Relaxed point defects in AsCa2Br2Rb (P-3m1)

Each is one defect in a periodic cell, named by the atoms that it adds and removes. Nearby atoms may have rearranged, and its site needn't be the most stable one. Unless it was free, the lattice is the bulk crystal's, which may come from another functional.

Se in place of one Br atom (As9Br17Ca18Rb9Se, charge -1), relaxed in r2SCAN+rVV10:
54
Lattice="-13.0778 0 0 -6.5389 -11.3257 0 -6.5389 3.7752 11.2874" pbc="T T T"
As -13.091 -7.56 0.037
As -8.702 -7.56 0.038
As -10.896 -3.76 0.038
Ca -4.356 -5.039 1.436
Ca -6.539 -1.256 1.436
Ca -2.173 -1.257 1.437
Ca -15.365 -8.873 1.525
Ca -6.426 -8.873 1.526
Ca -10.895 -8.824 1.465
Ca -13.088 -5.026 1.465
Ca -8.702 -5.026 1.465
Ca -10.894 -1.131 1.525
Se -17.435 -10.067 3.373
Br -13.018 -10.086 3.428
Br -8.778 -10.089 3.428
Br -15.25 -6.226 3.429
Br -6.545 -6.224 3.43
Br -13.131 -2.553 3.428
Br -8.665 -2.55 3.428
Br -4.359 -2.512 3.428
Br -10.899 -6.285 3.46
Rb -21.762 -7.568 5.621
Rb -17.435 -7.591 5.573
Rb -13.107 -7.566 5.623
Rb -10.894 -3.732 5.621
Rb -13.043 0.02 5.57
Rb -8.746 0.022 5.571
Rb -19.591 -3.762 5.665
Rb -15.278 -3.764 5.664
Rb -17.434 -0.023 5.664
Br -21.795 -5.037 7.828
Br -13.068 -5.035 7.829
Br -17.432 2.519 7.829
Br -17.432 -5.05 7.86
Br -19.621 -1.255 7.862
Br -15.243 -1.256 7.861
Br -10.892 -1.254 7.85
Br -13.071 2.511 7.851
Br -8.715 2.514 7.853
Ca -23.976 -6.295 9.826
Ca -19.62 -6.281 9.841
Ca -15.254 -6.281 9.842
Ca -21.787 -2.528 9.842
Ca -13.087 -2.529 9.842
Ca -19.603 1.252 9.843
Ca -15.271 1.252 9.842
Ca -10.898 1.255 9.814
Ca -17.437 -2.52 9.886
As -21.78 -7.559 11.241
As -13.09 -7.559 11.243
As -10.897 -3.761 11.241
As -13.073 0 11.275
As -8.72 0.001 11.275
As -10.896 3.771 11.274
